Relaxed structures: amorphous C41B30N29 at 2.464 g/cm³

A learned potential made each cell by melting and quenching, and DFT then relaxed it at 0 K.

A cell of the glass, at a fixed density (B29C40N29), relaxed in r2SCAN+rVV10:
98
Lattice="9.3171 0 0 0 9.3171 0 0 0 9.3171" pbc="T T T"
N 8.275 8.071 0.009
B 5.304 0.947 0.092
N 4.978 6.191 0.108
C 1.963 6.713 0.406
N 6.692 1.387 0.482
N 4.955 8.819 0.548
C 1.813 5.298 0.601
B 4.858 3.311 0.718
C 7.806 4.752 0.748
C 2.046 9.098 0.794
N 4.386 1.944 0.908
B 2.549 2.236 1.117
N 8.81 2.479 1.137
B 8.105 8.703 1.117
C 1.759 7.797 1.281
B 4.889 5.682 1.443
C 2.07 0.861 1.666
B 7.519 1.696 1.667
N 5.032 4.281 1.748
N 7.376 5.008 1.835
B 1.388 4.395 1.873
C 4.648 9.01 1.894
C 0.092 3.34 1.957
N 7.869 0.229 2.244
B 4.713 1.255 2.154
N 2.398 3.27 2.203
B 6.282 4.154 2.588
N 4.793 6.512 2.592
C 1.161 7.765 2.567
C 6.735 2.602 2.827
B 4.464 7.879 2.843
C 1.665 0.638 2.991
C 0.474 6.626 3.11
N 5.458 1.893 3.21
C 8.915 3.419 3.329
C 1.064 5.265 3.253
N 1.12 8.809 3.382
C 7.588 9.128 3.51
B 2.297 2.876 3.584
C 7.858 2.598 3.824
C 8.604 6.758 3.76
C 9.201 4.586 3.898
B 4.786 5.827 3.856
N 1.838 1.58 3.982
N 6.005 4.948 4.014
C 7.753 7.864 4.011
N 3.863 7.905 4.193
B 5.554 1.162 4.389
C 2.014 5.044 4.391
C 7.022 0.668 4.714
N 2.418 3.833 4.732
C 8.401 5.523 4.728
C 3.716 6.638 4.671
C 8.052 1.735 4.833
C 6.879 5.47 4.846
N 4.351 0.786 5.137
C 6.952 7.828 5.194
B 3.607 8.879 5.207
B 1.273 1.448 5.361
B 2.401 6.161 5.411
N 9.212 1.492 5.639
C 6.423 6.642 5.654
N 1.118 6.904 5.778
C 6.73 9.043 5.803
B 3.705 1.683 6.021
B 9.186 6.233 6.029
B 1.096 8.203 6.284
C 2.537 8.868 6.398
N 4.209 2.949 6.461
B 2.946 3.839 6.457
C 2.349 1.082 6.591
N 2.94 5.349 6.573
C 6.005 6.693 6.948
B 8.958 0.889 6.998
B 5.897 9.173 7.046
N 0.01 8.8 7.115
N 8.621 6.44 7.335
B 5.02 2.683 7.582
N 6.34 5.503 7.581
N 5.637 7.834 7.661
N 5.63 1.188 7.831
B 7.751 5.381 7.847
C 2.613 5.764 7.771
C 2.59 8.287 7.822
N 8.334 1.777 7.98
C 2.216 3.534 8.023
B 8.747 7.768 8.012
C 2.225 1.235 8.079
C 2.426 7.018 8.355
B 7.053 1.441 8.482
B 5.397 5.077 8.556
C 2.346 0.003 8.736
N 5.121 3.677 8.668
C 2.227 4.755 8.679
C 2.173 2.403 8.819
C 8.25 4.329 8.865
B 8.67 2.852 8.984
B 5.178 7.597 9.066

A cell of the glass, at a fixed density (B29C40N29), relaxed in r2SCAN+rVV10:
98
Lattice="9.3171 0 0 0 9.3171 0 0 0 9.3171" pbc="T T T"
B 7.51 4.186 0.048
B 8.442 6.318 0.026
B 7.276 1.484 0.082
N 1.842 4.32 0.095
B 1.248 3.018 0.227
B 5.471 9.156 0.33
N 0.272 7.039 0.389
N 6.929 2.895 0.488
C 4.116 1.281 0.841
N 7.378 5.501 0.791
N 6.671 0.443 0.923
B 2.975 8.251 1.057
C 5.86 3.174 1.305
C 4.176 9.184 1.385
B 0.514 8 1.469
N 1.317 2.344 1.583
B 7.423 8.795 1.609
C 6.358 5.642 1.727
C 4.72 2.285 1.755
C 5.601 4.449 1.824
N 8.866 8.948 1.797
C 1.931 7.867 2.149
C 3.655 3.261 2.202
C 0.042 2.11 2.298
C 4.296 4.451 2.373
C 2.214 3.057 2.575
C 5.924 6.732 2.597
B 8.834 0.725 2.748
C 6.749 7.93 2.721
C 1.578 4.411 2.844
C 8.736 3.19 2.883
C 0.142 4.413 3.007
C 3.743 5.59 2.958
B 4.247 9.168 2.997
C 2.326 5.533 3.1
C 4.576 6.67 3.207
B 5.082 1.878 3.312
C 1.638 6.775 3.323
B 7.361 3.23 3.574
C 8.856 5.501 3.642
C 2.366 8.016 3.598
C 3.932 7.891 3.836
N 7.962 0.457 3.923
C 0.299 6.621 3.923
C 7.136 8.595 3.878
N 4.203 0.952 3.97
B 2.132 2.305 3.999
N 6.16 2.503 3.955
N 1.45 1.046 4.333
N 7.1 4.318 4.526
C 7.702 5.469 4.508
B 1.505 8.992 4.482
B 6.084 3.429 5.068
C 9.164 7.265 5.06
C 6.974 8.121 5.22
C 4.054 0.427 5.337
N 1.919 2.965 5.27
C 4.036 8.369 5.302
B 8.112 0.773 5.378
B 0.908 1.927 5.393
N 0.545 8.364 5.46
B 7.581 6.691 5.585
N 2.954 5.269 5.84
B 1.957 4.273 5.923
N 8.999 1.667 6.083
N 7.22 9.14 6.108
C 5.399 3.378 6.376
B 2.853 6.473 6.445
N 3.929 7.581 6.455
C 3.849 1.177 6.587
N 0.755 4.505 6.704
B 0.902 8.214 6.84
C 4.486 2.431 6.89
N 7.244 6.378 7.036
B 0.401 5.816 7.066
N 1.428 6.877 7.233
C 5.468 4.392 7.314
B 5.966 5.832 7.484
B 9.234 1.351 7.624
B 0.03 3.672 7.64
B 6.921 9.315 7.553
N 0.998 0.029 7.666
B 4.76 7.728 7.673
C 3.252 0.801 7.835
C 8.343 5.811 7.846
N 8.194 4.349 8.144
N 7.849 0.936 8.198
C 4.14 2.848 8.174
N 5.666 8.792 8.211
C 2.234 9.185 8.226
N 0.548 2.514 8.355
N 4.621 4.1 8.394
N 4.891 6.442 8.357
B 3.98 5.395 8.735
C 3.72 1.683 8.901
B 1.577 6.859 8.865
N 2.47 8.107 9.027
C 2.425 5.429 9.155

A cell of the glass, at a fixed density (B29C40N29), relaxed in r2SCAN+rVV10:
98
Lattice="9.3171 0 0 0 9.3171 0 0 0 9.3171" pbc="T T T"
C 5.387 5.987 0.037
N 0.69 1.587 0.084
C 5.548 7.412 0.168
B 3.123 3.489 0.319
C 6.505 5.199 0.312
B 0.731 2.975 0.463
B 4.633 1.596 0.599
N 8.79 3.6 0.559
C 1.243 5.264 0.601
N 1.791 3.922 0.673
N 1.246 8.63 0.736
B 8.956 4.969 0.767
N 7.72 5.702 0.931
N 3.408 2.246 1.007
B 1.174 0.709 1.071
N 1.94 6.254 1.309
B 1.961 7.663 1.428
C 6.039 7.851 1.367
N 5.225 0.807 1.626
C 6.26 9.223 1.756
B 2.877 1.615 2.197
B 2.96 6.167 2.277
N 1.409 1.383 2.395
B 7.74 5.842 2.368
N 3.032 7.689 2.439
C 7.386 0.178 2.567
B 5.795 6.971 2.624
C 7.953 1.513 2.742
N 3.683 5.159 2.777
B 4.169 0.706 2.877
B 0.219 1.958 2.931
N 6.477 5.816 3.007
C 3.931 8.429 3.009
N 7.123 2.515 3.171
C 8.968 6.247 3.289
N 4.936 7.643 3.571
N 0.104 3.243 3.667
C 7.952 8.716 3.696
C 8.829 7.555 3.838
B 8.013 3.467 3.898
C 3.799 4.517 3.869
N 0.761 5.617 3.931
B 1.162 4.163 4.01
N 4.872 1.16 4.135
B 6.088 1.797 4.13
N 5.01 4.308 4.435
B 6.164 5.274 4.354
C 2.641 3.876 4.587
C 7.929 0.273 4.842
C 1.368 6.575 4.763
C 0.564 7.692 4.774
N 7.364 4.382 4.885
B 5.188 7.541 4.963
C 7.105 1.42 5.211
N 5.999 6.43 5.348
B 4.331 0.662 5.451
B 4.85 3.575 5.65
C 2.487 6.622 5.645
C 0.738 8.801 5.635
C 9.043 0.391 5.673
C 3.423 3.06 5.704
C 4.445 8.512 5.88
C 7.788 2.269 6.046
B 2.968 8.071 6.019
C 3.311 1.661 6.078
C 2.594 4.217 6.145
C 7.776 4.927 6.235
C 9.09 1.67 6.313
C 7.106 3.612 6.268
B 6.916 6.289 6.347
C 1.912 9.1 6.293
C 3.034 5.631 6.425
C 2.105 1.18 6.523
C 1.02 2.131 6.666
N 5.763 3.501 6.712
C 9.008 5.344 6.823
B 1.4 3.592 6.91
N 7.653 7.239 7.188
B 4.337 7.708 7.309
C 8.828 6.595 7.373
C 3.835 6.205 7.479
C 0.688 4.728 7.585
B 7.548 8.485 7.876
N 6.315 9.143 8.079
B 5.317 3.346 8.284
N 0.434 6.866 8.326
C 5.278 8.205 8.322
B 6.35 1.186 8.406
C 4.337 5.456 8.527
C 1.11 5.659 8.507
N 8.736 9.005 8.478
N 5.165 1.906 8.643
N 7.614 1.821 8.689
N 4.047 4.08 8.687
B 8.8 1.063 8.821
B 0.438 8.166 8.95
N 6.515 3.962 9.103
B 7.62 3.112 9.267
